Relaxed point defects in GeNi2V5 (Pmm2)

Each is one defect in a periodic cell, named by the atoms that it adds and removes. Nearby atoms may have rearranged, and its site needn't be the most stable one. Unless it was free, the lattice is the bulk crystal's, which may come from another functional.

One V vacancy (Ge8Ni16V39, net moment 0.4 μB), relaxed in r2SCAN:
63
Lattice="0 0 -9.4683 9.1593 0 4.7341 0 -9.2111 -4.7341" pbc="T T T"
V 1.181 -9.189 -11.809
V 3.398 -9.189 -11.809
Ni 2.29 -6.929 -11.806
V 2.29 -5.763 -9.455
Ge 0.005 -4.593 -9.47
V 2.29 -8.052 -9.435
V 6.875 -8.053 -9.428
V 2.29 -3.395 -9.439
Ni 0.018 -6.911 -8.343
Ni 4.562 -6.911 -8.343
Ni 2.29 -6.929 -7.178
Ni 6.835 -6.914 -7.155
Ni 2.29 -2.3 -7.157
V 8.003 -9.208 -7.073
V 1.185 -4.627 -7.065
V 3.395 -4.627 -7.065
V 5.728 -4.609 -7.06
V 7.993 -4.608 -7.065
V 4.605 -6.908 -6.015
V 9.126 -6.901 -6.01
V 0.008 -2.319 -6.013
V 4.572 -2.319 -6.013
Ge 0.049 -9.168 -4.719
Ge 4.531 -9.168 -4.719
V 6.864 -8.053 -4.694
V 6.874 -5.774 -4.702
Ge 0.023 -4.635 -4.731
Ge 4.557 -4.635 -4.731
V 2.29 -3.506 -4.722
V 6.87 -3.435 -4.706
V 2.29 -1.192 -4.696
V 6.873 -1.172 -4.709
Ge 0.001 -0.014 -4.738
Ge 4.578 -0.014 -4.738
V 2.29 -6.083 -4.646
Ni 4.67 -6.89 -3.598
Ni 0.008 -2.329 -3.601
Ni 4.571 -2.329 -3.601
Ni 9.154 -2.302 -3.599
Ni 6.904 -6.914 -2.421
Ni 2.29 -2.314 -2.436
Ni 6.873 -2.304 -2.437
V 5.736 -9.208 -2.338
V 1.168 -4.626 -2.34
V 3.412 -4.626 -2.34
V 5.746 -4.608 -2.33
V 8.011 -4.609 -2.326
V 1.182 -0.005 -2.348
V 3.398 -0.005 -2.348
V 5.725 -0.006 -2.328
V 4.613 -6.901 -1.276
V 9.134 -6.908 -1.281
V 4.581 -2.289 -1.277
V 6.865 -5.774 0.033
Ge 4.574 -4.593 -0.002
V 6.869 -3.435 0.028
V 6.865 -1.172 0.025
V 2.29 -1.101 0.027
Ni 9.069 -6.89 1.136
Ni 4.585 -2.302 1.135
Ni 6.866 -2.304 2.297
V 8.014 -0.006 2.406
V 9.158 -2.289 3.458

One Ni vacancy (Ge8Ni15V40, net moment 0.3 μB), relaxed in r2SCAN:
63
Lattice="0 0 -9.4683 9.1593 0 4.7341 0 -9.2111 -4.7341" pbc="T T T"
V 0 -6.908 -10.961
Ge 0 -9.164 -9.486
V 2.288 -8.03 -9.457
V 2.288 -5.786 -9.457
Ge 0 -4.652 -9.486
Ge 4.574 -4.604 -9.464
Ge 0 -0.015 -9.455
V 6.852 -8.036 -9.422
V 2.281 -3.438 -9.435
Ni 0 -6.908 -8.335
Ni 4.537 -6.908 -8.323
Ni 0 -2.317 -8.326
Ni 6.822 -6.908 -7.17
Ni 2.293 -2.311 -7.164
V 1.159 -9.202 -7.069
V 3.407 -9.2 -7.06
Ni 2.27 -6.908 -7.148
V 1.159 -4.614 -7.069
V 3.407 -4.616 -7.06
V 5.737 -4.6 -7.064
V 7.971 -4.568 -7.074
V 1.189 -0.038 -7.074
V 3.422 -0.006 -7.064
V 4.569 -6.908 -6.004
V 0 -2.303 -5.998
V 4.58 -2.303 -6.006
V 0 -6.908 -5.858
V 2.307 -8.036 -4.688
V 6.872 -8.03 -4.723
V 2.307 -5.78 -4.688
V 6.872 -5.786 -4.723
Ge 0 -4.59 -4.721
Ge 4.585 -4.604 -4.73
V 2.296 -3.425 -4.709
V 6.878 -3.438 -4.701
V 2.281 -1.168 -4.701
V 6.864 -1.181 -4.709
Ge 4.574 -0.001 -4.73
Ni 4.623 -6.908 -3.589
Ni 0 -2.289 -3.592
Ni 4.58 -2.303 -3.594
Ni 2.337 -6.908 -2.436
Ni 6.889 -6.908 -2.414
Ni 2.293 -2.294 -2.43
Ni 6.867 -2.311 -2.43
V 5.752 -9.2 -2.326
V 8 -9.202 -2.334
V 1.189 -4.568 -2.34
V 3.422 -4.6 -2.33
V 5.752 -4.616 -2.326
V 8 -4.614 -2.334
V 5.737 -0.006 -2.33
V 7.971 -0.038 -2.34
V 4.59 -6.908 -1.27
V 0 -2.302 -1.264
V 4.58 -2.303 -1.272
V 6.852 -5.78 0.046
V 6.864 -3.425 0.025
V 2.296 -1.181 0.025
V 6.878 -1.168 0.033
Ge 4.585 -0.001 0.005
Ni 4.58 -2.303 1.14
Ni 6.867 -2.294 2.304

One Ge vacancy (Ge7Ni16V40), relaxed in r2SCAN:
63
Lattice="0 0 -9.4683 9.1593 0 4.7341 0 -9.2111 -4.7341" pbc="T T T"
V 0 -6.89 -10.748
Ge 0 -4.59 -9.463
Ge 4.58 -4.606 -9.463
V 6.946 -8.07 -9.422
V 2.301 -8.038 -9.445
V 2.287 -5.768 -9.438
V 2.29 -3.411 -9.419
Ni 0 -6.886 -8.336
Ni 4.58 -6.911 -8.321
Ni 0 -2.324 -8.321
Ni 2.282 -6.918 -7.151
Ni 6.876 -6.91 -7.149
V 1.172 -4.624 -7.055
V 3.409 -4.604 -7.06
V 5.75 -4.607 -7.06
V 7.987 -4.587 -7.055
Ni 2.284 -2.302 -7.149
V 1.161 0 -7.082
V 3.409 0 -7.052
V 0 -6.977 -5.971
V 4.572 -6.908 -6.002
V 0 -2.321 -6.014
V 4.588 -2.303 -6.002
Ge 0 0 -4.777
V 2.213 -8.07 -4.688
V 6.858 -8.038 -4.711
V 2.29 -5.8 -4.685
V 6.873 -5.768 -4.703
Ge 0 -4.621 -4.729
Ge 4.58 -4.606 -4.729
V 2.287 -3.443 -4.703
V 6.869 -3.411 -4.685
V 2.301 -1.173 -4.711
V 6.946 -1.141 -4.688
Ge 4.611 0 -4.721
Ni 0 -6.887 -3.587
Ni 4.579 -6.911 -3.587
Ni 0 -2.325 -3.602
Ni 4.58 -2.301 -3.587
Ni 2.284 -6.91 -2.414
Ni 6.877 -6.918 -2.417
Ni 2.282 -2.293 -2.417
Ni 6.876 -2.302 -2.414
V 1.12 0 -2.415
V 1.172 -4.587 -2.321
V 3.409 -4.607 -2.326
V 5.75 -4.604 -2.326
V 7.987 -4.624 -2.321
V 3.381 0 -2.322
V 5.75 0 -2.318
V 7.998 0 -2.348
V 4.588 -6.908 -1.268
V 4.572 -2.303 -1.268
V 0 -2.234 -1.237
V 6.869 -5.8 0.049
V 6.873 -3.443 0.031
V 6.858 -1.173 0.023
V 2.213 -1.141 0.046
Ge 4.549 0 0.013
Ni 4.579 -2.301 1.147
Ni 6.877 -2.293 2.317
V 8.04 0 2.319
V 5.778 0 2.413
